Relaxed crystal structures

CoOsF6 (P-1), relaxed in r2SCAN+U:
{"group": "P-1", "cell": {"a": 4.929, "b": 5.008, "c": 5.432, "alpha": 64.32, "beta": 63.7, "gamma": 61.74}, "sites": [["Co", "1a", 0, 0, 0], ["Os", "1h", 0.5, 0.5, 0.5], ["F", "2i", 0.1121, 0.7396, 0.7496], ["F", "2i", 0.2587, 0.6044, 0.2495], ["F", "2i", 0.4014, 0.1175, 0.7395]]}

Co2F5 (C2/c), relaxed in r2SCAN+U:
{"group": "C2/c", "cell": {"a": 7.29, "b": 7.407, "c": 7.135, "beta": 119.46}, "sites": [["Co", "4a", 0, 0, 0], ["Co", "4b", 0, 0.5, 0], ["F", "4e", 0, 0.0798, 0.25], ["F", "8f", 0.3076, -0.0258, 0.1607], ["F", "8f", 0.0252, 0.2435, -0.046]]}

Co3F10 (P-1), relaxed in r2SCAN+U:
{"group": "P-1", "cell": {"a": 5.052, "b": 5.24, "c": 7.207, "alpha": 68.65, "beta": 69.71, "gamma": 91.66}, "sites": [["Co", "1a", 0, 0, 0], ["Co", "1b", 0, 0, 0.5], ["Co", "1h", 0.5, 0.5, 0.5], ["F", "2i", 0.0536, 0.1062, 0.2026], ["F", "2i", 0.7817, 0.6666, 0.2064], ["F", "2i", 0.7434, 0.6547, 0.5863], ["F", "2i", 0.6884, 0.1773, 0.5406], ["F", "2i", 0.7022, 0.1578, 0.0239]]}

CoF3 (C2/m), relaxed in r2SCAN+U:
{"group": "C2/m", "cell": {"a": 12.437, "b": 7.274, "c": 7.189, "beta": 125.21}, "sites": [["Co", "2a", 0, 0, 0], ["Co", "2c", 0, 0, 0.5], ["Co", "4e", 0.25, 0.25, 0], ["F", "4i", 0.0623, 0, 0.3032], ["F", "4i", 0.3105, 0, 0.0709], ["F", "8j", 0.1219, 0.1848, 0.6829], ["F", "8j", 0.1267, 0.1918, 0.0625]]}

Co2F7 (C2/c), relaxed in r2SCAN+U:
{"group": "C2/c", "cell": {"a": 12.749, "b": 6.208, "c": 7.244, "beta": 123.19}, "sites": [["Co", "4a", 0, 0, 0], ["Co", "4c", 0.25, 0.25, 0], ["F", "4e", 0, 0.1042, 0.25], ["F", "8f", 0.1187, 0.2007, 0.6818], ["F", "8f", 0.133, 0.2092, 0.0727], ["F", "8f", 0.216, 0.4847, 0.4653]]}

Co2F7 (C2221), relaxed in r2SCAN+U:
{"group": "C222_1", "cell": {"a": 4.633, "b": 20.232, "c": 4.512}, "sites": [["Co", "4b", 0, 0.8497, 0.25], ["Co", "4b", 0, 0.5675, 0.25], ["F", "4a", 0.343, 0, 0], ["F", "8c", 0.8108, 0.9235, 0.0067], ["F", "8c", 0.307, 0.8647, -0.004], ["F", "8c", 0.8223, 0.7936, 0.0228]]}

CoF4 (P-1), relaxed in r2SCAN+U:
{"group": "P-1", "cell": {"a": 4.835, "b": 4.86, "c": 8.619, "alpha": 84.76, "beta": 81.67, "gamma": 60.46}, "sites": [["Co", "1a", 0, 0, 0], ["Co", "2i", 0.2796, 0.3136, 0.2598], ["F", "2i", 0.0143, 0.2991, 0.1284], ["F", "2i", 0.0559, 0.4223, 0.6214], ["F", "2i", 0.265, 0.6462, 0.13], ["F", "2i", 0.2879, 0.9978, 0.364], ["F", "2i", 0.3662, 0.9646, 0.875], ["F", "2i", 0.4695, 0.6549, 0.6344]]}

Co4F15 (P1), relaxed in r2SCAN+U:
{"group": "P1", "cell": {"a": 4.855, "b": 4.859, "c": 10.807, "alpha": 82.22, "beta": 83.67, "gamma": 60.95}, "sites": [["Co", "1a", 0, 0, 0], ["Co", "1a", 0.106, 0.1742, 0.3764], ["Co", "1a", 0.3758, 0.3864, 0.7957], ["Co", "1a", 0.7423, 0.7765, 0.5822], ["F", "1a", 0.0461, 0.7119, 0.6888], ["F", "1a", 0.0631, 0.3025, 0.8945], ["F", "1a", 0.0665, 0.4631, 0.4805], ["F", "1a", 0.1417, 0.8872, 0.2821], ["F", "1a", 0.2962, 0.9499, 0.0988], ["F", "1a", 0.3134, 0.7007, 0.8965], ["F", "1a", 0.3947, 0.225, 0.2915], ["F", "1a", 0.4192, 0.8519, 0.4798], ["F", "1a", 0.4284, 0.095, 0.6874], ["F", "1a", 0.6757, 0.4637, 0.6883], ["F", "1a", 0.7015, 0.0486, 0.8949], ["F", "1a", 0.7156, 0.2871, 0.0826], ["F", "1a", 0.8077, 0.4646, 0.294], ["F", "1a", 0.8175, 0.1014, 0.4834], ["F", "1a", 0.9599, 0.6994, 0.0833]]}

Co4F15 (P2/m), relaxed in r2SCAN+U:
{"group": "P2/m", "cell": {"a": 7.403, "b": 3.823, "c": 11.083, "beta": 94.61}, "sites": [["Co", "1a", 0, 0, 0], ["Co", "1d", 0.5, 0, 0], ["Co", "2m", 0.0384, 0, 0.3325], ["F", "1b", 0, 0.5, 0], ["F", "1e", 0.5, 0.5, 0], ["F", "2n", 0.0383, 0.5, 0.3297], ["F", "1c", 0, 0, 0.5], ["F", "2m", 0.7528, 0, 0.0435], ["F", "2m", 0.0812, 0, 0.1644], ["F", "2m", 0.4628, 0, 0.1478], ["F", "2m", 0.8134, 0, 0.2978], ["F", "2m", 0.2634, 0, 0.3673]]}

Co4F15 (P1), relaxed in r2SCAN+U:
{"group": "P1", "cell": {"a": 4.662, "b": 8.344, "c": 8.388, "alpha": 116.32, "beta": 100.74, "gamma": 100.82}, "sites": [["Co", "1a", 0, 0, 0], ["Co", "1a", 0.1872, 0.9983, 0.5693], ["Co", "1a", 0.3803, 0.5625, 0.5688], ["Co", "1a", 0.6877, 0.1841, 0.3746], ["F", "1a", 0.0082, 0.3745, 0.3845], ["F", "1a", 0.0137, 0.1824, 0.5694], ["F", "1a", 0.1268, 0.0178, 0.8141], ["F", "1a", 0.1783, 0.8431, 0.0052], ["F", "1a", 0.1951, 0.565, 0.7235], ["F", "1a", 0.3063, 0.7996, 0.5566], ["F", "1a", 0.3792, 0.1892, 0.1921], ["F", "1a", 0.3933, 0.0044, 0.3774], ["F", "1a", 0.5222, 0.1621, 0.7221], ["F", "1a", 0.5352, 0.5564, 0.4008], ["F", "1a", 0.5713, 0.3727, 0.5645], ["F", "1a", 0.6994, 0.7498, 0.7648], ["F", "1a", 0.8028, 0.1493, 0.9985], ["F", "1a", 0.829, 0.996, 0.1844], ["F", "1a", 0.8487, 0.8428, 0.413]]}
